Relaxed structures: V2Se

In V2Se, a fraction x of the Se atoms was replaced by S. Every composition used one cell of 12 atoms with 4 of these sites, and the atoms and the lattice relaxed.

V8Se3S (I4mm), relaxed in rev-vdW-DF2 (VASP):
{"group": "I4mm", "cell": {"a": 4.412, "c": 18.994}, "sites": [["S", "2a", 0, 0, 0.9132], ["Se", "2a", 0, 0, 0.4293], ["Se", "4b", 0, 0.5, 0.0749], ["V", "2a", 0, 0, 0.1385], ["V", "2a", 0, 0, 0.2872], ["V", "2a", 0, 0, 0.6386], ["V", "2a", 0, 0, 0.785], ["V", "4b", 0, 0.5, 0.2149], ["V", "4b", 0, 0.5, 0.3644]]}

V8SeS3 (I4mm), relaxed in r2SCAN+D3(BJ) (VASP):
{"group": "I4mm", "cell": {"a": 4.351, "c": 18.214}, "sites": [["S", "2a", 0, 0, 0.0799], ["S", "4b", 0, 0.5, 0.4234], ["Se", "2a", 0, 0, 0.5649], ["V", "2a", 0, 0, 0.2139], ["V", "2a", 0, 0, 0.3717], ["V", "2a", 0, 0, 0.7123], ["V", "2a", 0, 0, 0.872], ["V", "4b", 0, 0.5, 0.1311], ["V", "4b", 0, 0.5, 0.2881]]}

V8SeS3 (I4mm), relaxed in rev-vdW-DF2 (VASP):
{"group": "I4mm", "cell": {"a": 4.365, "c": 18.357}, "sites": [["S", "2a", 0, 0, 0.0811], ["S", "4b", 0, 0.5, 0.4228], ["Se", "2a", 0, 0, 0.5649], ["V", "2a", 0, 0, 0.2148], ["V", "2a", 0, 0, 0.3703], ["V", "2a", 0, 0, 0.713], ["V", "2a", 0, 0, 0.8705], ["V", "4b", 0, 0.5, 0.1326], ["V", "4b", 0, 0.5, 0.2874]]}

V2S (P4/nmm), relaxed in rev-vdW-DF2 (VASP):
{"group": "P4/nmm", "origin": 2, "cell": {"a": 3.073, "c": 8.909}, "sites": [["S", "2c", 0.25, 0.25, 0.6446], ["V", "2c", 0.25, 0.25, 0.2474], ["V", "2c", 0.25, 0.25, 0.9244]]}
